Relaxed structures: P4/mmm TiAlN2(001) [rock salt (100)] on Fd-3m NdMg2(100)

9 cells of TiAlN2(001) on 2 of NdMg2(100), with [010] along [001]; the film is strained by −1.3% and −1.3% in the plane and +1.3% along its normal. The learned potential PET-MAD placed the film on the substrate, for up to three pairs of terminations. DFT then relaxed up to 6 Å on each side of the interface, with the rest of the substrate held and the rest of the film rigid, and the same atoms of each slab alone.

The strained slab of P4/mmm TiAlN2(001) [rock salt (100)] alone (27 Al, 54 N and 27 Ti atoms), relaxed in r2SCAN+rVV10:
108
Lattice="6.1185 6.1185 0 -6.1185 6.1185 0 0 0 24" pbc="T T F"
N 0.008 1.954 6.659
N -2.031 3.993 6.659
Ti 0.008 3.993 6.704
N 2.048 3.993 6.659
N -4.071 6.033 6.659
Ti -2.031 6.033 6.704
N 0.008 6.033 6.659
Ti 2.048 6.033 6.704
N 4.087 6.033 6.659
Ti -4.071 8.072 6.704
N -2.031 8.072 6.659
Ti 0.008 8.072 6.704
N 2.048 8.072 6.659
Ti 4.087 8.072 6.704
Ti -2.031 10.112 6.704
N 0.008 10.112 6.659
Ti 2.048 10.112 6.704
Ti 0.008 12.151 6.704
Al 0.008 1.954 8.768
Al -2.031 3.994 8.768
N 0.008 3.994 8.766
Al 2.048 3.994 8.768
Al -4.071 6.033 8.768
N -2.031 6.033 8.766
Al 0.008 6.033 8.768
N 2.048 6.033 8.766
Al 4.087 6.033 8.768
N -4.071 8.073 8.766
Al -2.031 8.073 8.768
N 0.008 8.073 8.766
Al 2.048 8.073 8.768
N 4.087 8.072 8.766
N -2.031 10.112 8.766
Al 0.008 10.112 8.768
N 2.048 10.112 8.766
N 0.008 12.152 8.766
N 0.009 1.954 10.883
N -2.03 3.994 10.883
Ti 0.009 3.994 10.887
N 2.048 3.994 10.883
N -4.07 6.034 10.883
Ti -2.031 6.033 10.887
N 0.009 6.034 10.883
Ti 2.049 6.033 10.887
N 4.088 6.033 10.883
Ti -4.07 8.073 10.887
N -2.03 8.073 10.883
Ti 0.009 8.073 10.887
N 2.048 8.073 10.883
Ti 4.088 8.073 10.887
Ti -2.031 10.112 10.887
N 0.009 10.113 10.883
Ti 2.049 10.112 10.887
Ti 0.009 12.152 10.887
Al 0.009 1.955 12.998
Al -2.03 3.994 12.998
N 0.009 3.994 12.998
Al 2.049 3.994 12.998
Al -4.07 6.034 12.998
N -2.03 6.034 12.998
Al 0.009 6.034 12.998
N 2.049 6.034 12.998
Al 4.088 6.034 12.998
N -4.07 8.073 12.998
Al -2.03 8.073 12.998
N 0.009 8.073 12.998
Al 2.049 8.073 12.998
N 4.088 8.073 12.998
N -2.03 10.113 12.998
Al 0.009 10.113 12.998
N 2.049 10.113 12.998
N 0.009 12.152 12.998
N 0.009 1.954 15.099
N -2.03 3.993 15.099
Ti 0.009 3.993 15.102
N 2.049 3.993 15.099
N -4.069 6.033 15.099
Ti -2.03 6.032 15.102
N 0.009 6.033 15.099
Ti 2.049 6.032 15.102
N 4.088 6.033 15.099
Ti -4.07 8.072 15.102
N -2.03 8.072 15.099
Ti 0.009 8.072 15.102
N 2.049 8.072 15.099
Ti 4.088 8.072 15.102
Ti -2.03 10.111 15.102
N 0.009 10.112 15.099
Ti 2.049 10.111 15.102
Ti 0.009 12.151 15.102
Al 0.009 1.957 17.198
Al -2.03 3.996 17.198
Al 2.049 3.996 17.198
Al -4.07 6.036 17.198
Al 0.009 6.036 17.198
Al 4.088 6.036 17.198
Al -2.03 8.075 17.198
Al 2.049 8.075 17.198
Al 0.009 10.115 17.198
N 0.005 3.994 17.285
N -2.034 6.033 17.285
N 2.045 6.033 17.285
N -4.074 8.073 17.285
N 0.005 8.073 17.285
N 4.084 8.073 17.285
N -2.034 10.112 17.285
N 2.045 10.112 17.285
N 0.005 12.152 17.285

The interface (27 Al, 24 Mg, 54 N, 12 Nd and 27 Ti atoms), relaxed in r2SCAN+rVV10:
144
Lattice="6.1185 6.1185 0 -6.1185 6.1185 0 0 0 38.4" pbc="T T F"
Mg 1.835 3.052 6.732
Mg 1.835 9.171 6.732
Nd -3.032 6.111 7.742
Nd 3.087 6.111 7.742
Mg 0.002 1.533 8.67
Mg 0.003 4.58 8.67
Mg 0.002 7.652 8.67
Mg 0.003 10.699 8.67
Nd 3.023 3.06 9.754
Nd 3.023 9.179 9.754
Mg -4.587 6.118 10.879
Mg -1.525 6.117 10.878
Mg 1.531 6.118 10.879
Mg 4.593 6.117 10.878
Nd -0.003 3.058 11.997
Nd -0.003 9.176 11.997
Mg -3.059 4.589 13.062
Mg 3.059 4.589 13.062
Mg -3.059 7.648 13.062
Mg 3.059 7.648 13.062
Nd 6.086 6.12 14.21
Nd -0.046 6.119 14.399
Mg -1.538 3.049 15.292
Mg 1.465 3.11 15.279
Mg 1.465 9.129 15.28
Mg -1.539 9.19 15.292
Nd -3.241 6.119 15.924
Nd 3.143 6.12 16.086
Mg 0.102 1.465 17.591
Mg 0.101 10.779 17.587
Mg -0.32 4.468 17.795
Mg -0.322 7.779 17.796
Nd 3.068 3.432 18.377
Nd 3.07 8.817 18.376
Mg -2.602 6.126 18.892
Mg 1.57 6.125 18.939
Ti 3.626 6.126 20.804
Ti -0.481 2.069 20.887
Ti -0.482 10.183 20.89
Ti -2.507 4.104 21.037
Ti 1.514 4.09 20.999
N 3.592 4.073 21.008
Ti -4.6 6.126 20.991
Ti -0.489 6.126 20.982
Ti -2.506 8.148 21.037
Ti 1.514 8.161 20.997
N 3.592 8.178 21.007
N 1.54 2.054 21.083
N -2.527 6.126 21.091
N 1.554 6.126 21.143
N 5.632 6.126 21.058
N 1.539 10.198 21.084
N -0.487 4.089 21.199
N -0.487 8.162 21.199
Al 1.532 2.053 23.115
Al 3.595 4.106 23.073
N -4.575 6.126 23.148
Al -2.53 6.126 23.131
Al 1.566 6.126 23.114
N 3.594 6.126 23.141
Al 5.604 6.126 23.076
Al 3.595 8.145 23.073
Al 1.532 10.198 23.116
N -0.503 2.033 23.157
N -2.547 4.078 23.183
Al -0.488 4.081 23.153
N 1.572 4.085 23.181
N -0.498 6.127 23.189
N -2.547 8.174 23.183
Al -0.488 8.171 23.153
N 1.572 8.166 23.181
N -0.503 10.22 23.157
Ti -0.505 2.037 25.279
N 1.538 2.048 25.305
Ti -2.539 4.088 25.278
N -0.491 4.082 25.297
Ti 1.559 4.09 25.286
N 3.587 4.088 25.317
Ti -4.573 6.126 25.268
N -2.536 6.126 25.304
Ti -0.498 6.126 25.281
N 1.545 6.126 25.306
Ti 3.587 6.126 25.288
N 5.625 6.126 25.31
Ti -2.539 8.164 25.278
N -0.491 8.17 25.297
Ti 1.559 8.161 25.286
N 3.587 8.165 25.317
Ti -0.505 10.215 25.279
N 1.538 10.204 25.305
N -0.496 2.047 27.416
Al 1.544 2.047 27.416
N -2.535 4.087 27.416
Al -0.496 4.087 27.416
N 1.544 4.087 27.416
Al 3.583 4.087 27.416
N -4.575 6.126 27.416
Al -2.535 6.126 27.416
N -0.496 6.126 27.416
Al 1.544 6.126 27.416
N 3.583 6.126 27.416
Al 5.623 6.126 27.416
N -2.535 8.165 27.416
Al -0.496 8.165 27.416
N 1.544 8.165 27.416
Al 3.583 8.165 27.416
N -0.496 10.205 27.416
Al 1.544 10.205 27.416
Ti -0.496 2.046 29.52
N 1.544 2.046 29.517
Ti -2.535 4.085 29.52
N -0.496 4.085 29.517
Ti 1.544 4.085 29.52
N 3.584 4.085 29.517
Ti -4.575 6.125 29.52
N -2.535 6.125 29.517
Ti -0.496 6.125 29.52
N 1.544 6.125 29.517
Ti 3.583 6.125 29.52
N 5.623 6.125 29.517
Ti -2.535 8.164 29.52
N -0.495 8.164 29.517
Ti 1.544 8.164 29.52
N 3.583 8.164 29.517
Ti -0.496 10.204 29.52
N 1.544 10.204 29.517
Al 1.544 2.049 31.616
Al -0.496 4.089 31.616
Al 3.583 4.089 31.616
Al -2.535 6.128 31.616
Al 1.544 6.128 31.616
Al 5.623 6.128 31.616
Al -0.496 8.168 31.616
Al 3.583 8.168 31.616
Al 1.544 10.207 31.616
N -0.5 2.047 31.702
N -2.539 4.086 31.702
N 1.54 4.086 31.702
N -4.579 6.126 31.702
N -0.5 6.126 31.702
N 3.579 6.126 31.702
N -2.539 8.165 31.702
N 1.54 8.165 31.702
N -0.5 10.205 31.702

The interface (27 Al, 24 Mg, 54 N, 12 Nd and 27 Ti atoms), relaxed in r2SCAN+rVV10:
144
Lattice="6.1185 6.1185 0 -6.1185 6.1185 0 0 0 38.4" pbc="T T F"
Nd -6.112 6.113 6.966
Nd 0.006 6.113 6.966
Mg -1.552 3.055 7.738
Mg 1.542 3.056 7.736
Mg -1.552 9.174 7.738
Mg 1.542 9.175 7.736
Nd -3.06 6.112 8.809
Nd 3.058 6.112 8.809
Mg 0.001 1.525 9.95
Mg 0.003 4.592 9.953
Mg 0.001 7.644 9.95
Mg 0.004 10.71 9.953
Nd -3.063 3.062 11.037
Nd 3.056 3.062 11.037
Mg -4.589 6.119 12.135
Mg -1.53 6.119 12.135
Mg 1.53 6.119 12.135
Mg 4.589 6.119 12.135
Nd 0 3.059 13.217
Nd 0 9.178 13.217
Mg -3.072 4.598 14.338
Mg 3.064 4.602 14.331
Mg -3.069 7.63 14.333
Mg 3.07 7.635 14.335
Nd -0.001 6.109 15.14
Nd 6.116 6.119 15.441
Mg 1.575 3.034 16.439
Mg -1.578 9.201 16.422
Mg 1.571 9.172 16.444
Mg -1.575 3.054 16.453
Nd -3.462 6.099 17.96
Nd 3.455 6.111 17.963
Mg -0.058 7.433 18.124
Mg 0.039 4.8 18.152
Mg -0.002 1.848 18.586
Mg -0.005 10.357 18.582
Ti -1.988 6.089 20.736
Ti 1.981 6.087 20.738
Ti -4.066 8.137 20.749
Ti 4.059 8.137 20.747
Ti -2.059 10.16 20.744
Ti 2.052 10.161 20.742
Ti -0.004 12.209 20.683
N -4.046 6.09 20.806
N 4.039 6.09 20.807
N -0.004 2.008 20.879
N -2.042 4.043 20.931
Ti -0.004 4.026 20.868
N 2.035 4.042 20.934
N -0.003 6.088 20.938
N -2.042 8.136 20.93
N 2.035 8.135 20.926
Ti -0.002 8.15 20.859
N -0.003 10.171 20.877
Al -0.004 1.983 22.906
Al -2.057 4.052 22.924
Al 2.05 4.052 22.925
Al -4.075 6.088 22.864
Al -0.004 6.089 22.941
Al 4.067 6.088 22.864
Al -2.055 8.126 22.923
Al 2.048 8.126 22.922
Al -0.004 10.194 22.903
N -0.004 12.208 22.937
N -0.004 4.04 22.987
N -2.053 6.088 22.975
N 2.045 6.089 22.975
N -4.087 8.11 22.954
N -0.003 8.138 22.985
N 4.08 8.11 22.953
N -2.037 10.185 22.953
N 2.03 10.186 22.952
N -0.004 2.008 25.1
N -2.045 4.045 25.094
Ti -0.004 4.048 25.07
N 2.037 4.045 25.094
N -4.086 6.088 25.11
Ti -2.05 6.089 25.078
N -0.004 6.089 25.096
Ti 2.042 6.089 25.078
N 4.078 6.089 25.11
Ti -4.084 8.117 25.074
N -2.045 8.133 25.094
Ti -0.004 8.129 25.07
N 2.037 8.133 25.094
Ti 4.076 8.117 25.074
Ti -2.042 10.178 25.075
N -0.004 10.169 25.1
Ti 2.034 10.178 25.075
Ti -0.004 12.207 25.083
Al -0.004 2.009 27.209
Al -2.043 4.049 27.209
N -0.004 4.049 27.209
Al 2.036 4.049 27.209
Al -4.083 6.088 27.209
N -2.043 6.088 27.209
Al -0.004 6.088 27.209
N 2.036 6.088 27.209
Al 4.075 6.088 27.209
N -4.083 8.128 27.209
Al -2.043 8.128 27.209
N -0.004 8.128 27.209
Al 2.036 8.128 27.209
N 4.075 8.128 27.209
N -2.043 10.167 27.209
Al -0.004 10.167 27.209
N 2.036 10.167 27.209
N -0.004 12.207 27.209
N -0.004 2.008 29.309
N -2.043 4.048 29.309
Ti -0.004 4.047 29.313
N 2.036 4.048 29.309
N -4.083 6.087 29.309
Ti -2.043 6.087 29.313
N -0.004 6.087 29.309
Ti 2.036 6.087 29.313
N 4.075 6.087 29.309
Ti -4.083 8.126 29.313
N -2.043 8.127 29.309
Ti -0.004 8.126 29.313
N 2.036 8.127 29.309
Ti 4.075 8.126 29.313
Ti -2.043 10.166 29.313
N -0.004 10.166 29.309
Ti 2.036 10.166 29.313
Ti -0.004 12.205 29.313
Al -0.004 2.011 31.409
Al -2.044 4.051 31.409
Al 2.035 4.051 31.409
Al -4.083 6.09 31.409
Al -0.004 6.09 31.409
Al 4.075 6.09 31.409
Al -2.044 8.13 31.409
Al 2.035 8.13 31.409
Al -0.004 10.169 31.409
N -0.008 4.048 31.495
N -2.047 6.088 31.495
N 2.032 6.088 31.495
N -4.087 8.127 31.495
N -0.008 8.127 31.495
N 4.071 8.127 31.495
N -2.047 10.167 31.495
N 2.032 10.167 31.495
N -0.008 12.207 31.495
